Relaxed point defects in Cd9Te7Se2 (P-4m2)

Each is one defect in a periodic cell, named by the atoms that it adds and removes. Nearby atoms may have rearranged, and its site needn't be the most stable one. Unless it was free, the lattice is the bulk crystal's, which may come from another functional.

One interstitial Ag atom (AgCd36Se8Te28), relaxed in r2SCAN+rVV10 with the lattice free:
73
Lattice="0 0 12.8525 13.6876 0 0 13.6876 13.6876 12.8525" pbc="T T T"
Cd 4.477 0 0.162
Cd 9.216 0 0.162
Cd 6.847 2.278 2.996
Cd 2.309 2.303 3.09
Cd 11.384 2.303 3.09
Te 2.267 0 4.725
Te 6.847 0 4.675
Te 11.426 0 4.725
Te 6.847 4.52 4.737
Te 11.416 4.538 4.826
Te 15.965 4.538 4.826
Cd 4.553 0 6.335
Cd 9.14 0 6.335
Cd 0.003 0 6.422
Cd 4.588 4.585 6.422
Cd 9.105 4.585 6.422
Cd 13.69 4.549 6.508
Te 4.542 2.274 8.017
Te 9.151 2.274 8.017
Te 13.69 2.264 8.119
Te 9.17 6.843 8.107
Te 18.21 6.843 8.107
Te 13.69 6.843 8.169
Cd 6.847 2.067 9.568
Cd 6.847 6.843 9.629
Cd 2.306 2.305 9.754
Cd 11.387 2.305 9.754
Cd 11.412 6.843 9.847
Cd 15.969 6.843 9.847
Se 11.429 4.554 11.233
Se 15.952 4.554 11.233
Se 11.429 9.133 11.233
Se 15.952 9.133 11.233
Te 2.288 0 11.326
Te 11.405 0 11.326
Te 6.847 4.426 11.293
Te 20.534 9.261 11.293
Te 6.847 0 11.445
Cd 13.69 4.474 12.682
Cd 13.69 9.213 12.682
Ag 0.003 0 12.848
Cd 4.348 4.345 12.848
Cd 9.345 4.345 12.848
Cd 6.847 6.843 12.848
Cd 9.345 9.342 12.848
Cd 18.035 9.342 12.848
Te 13.69 6.843 14.251
Te 13.69 2.285 14.37
Te 9.264 6.843 14.403
Te 18.117 6.843 14.403
Te 13.69 11.402 14.37
Se 4.557 2.261 14.463
Se 9.136 2.261 14.463
Se 18.245 11.425 14.463
Se 22.824 11.425 14.463
Cd 20.534 11.409 15.849
Cd 11.384 11.384 15.942
Cd 15.996 11.384 15.942
Cd 6.847 6.843 16.067
Cd 11.623 6.843 16.128
Cd 15.758 6.843 16.128
Te 20.534 9.167 17.59
Te 11.416 9.148 17.679
Te 15.965 9.148 17.679
Cd 9.105 9.102 19.274
Cd 18.276 9.102 19.274
Cd 13.69 9.137 19.361
Te 18.229 11.413 20.87
Te 22.839 11.413 20.87
Te 13.69 11.422 20.971
Cd 20.534 11.62 22.42
Cd 11.387 11.381 22.606
Cd 15.994 11.381 22.606
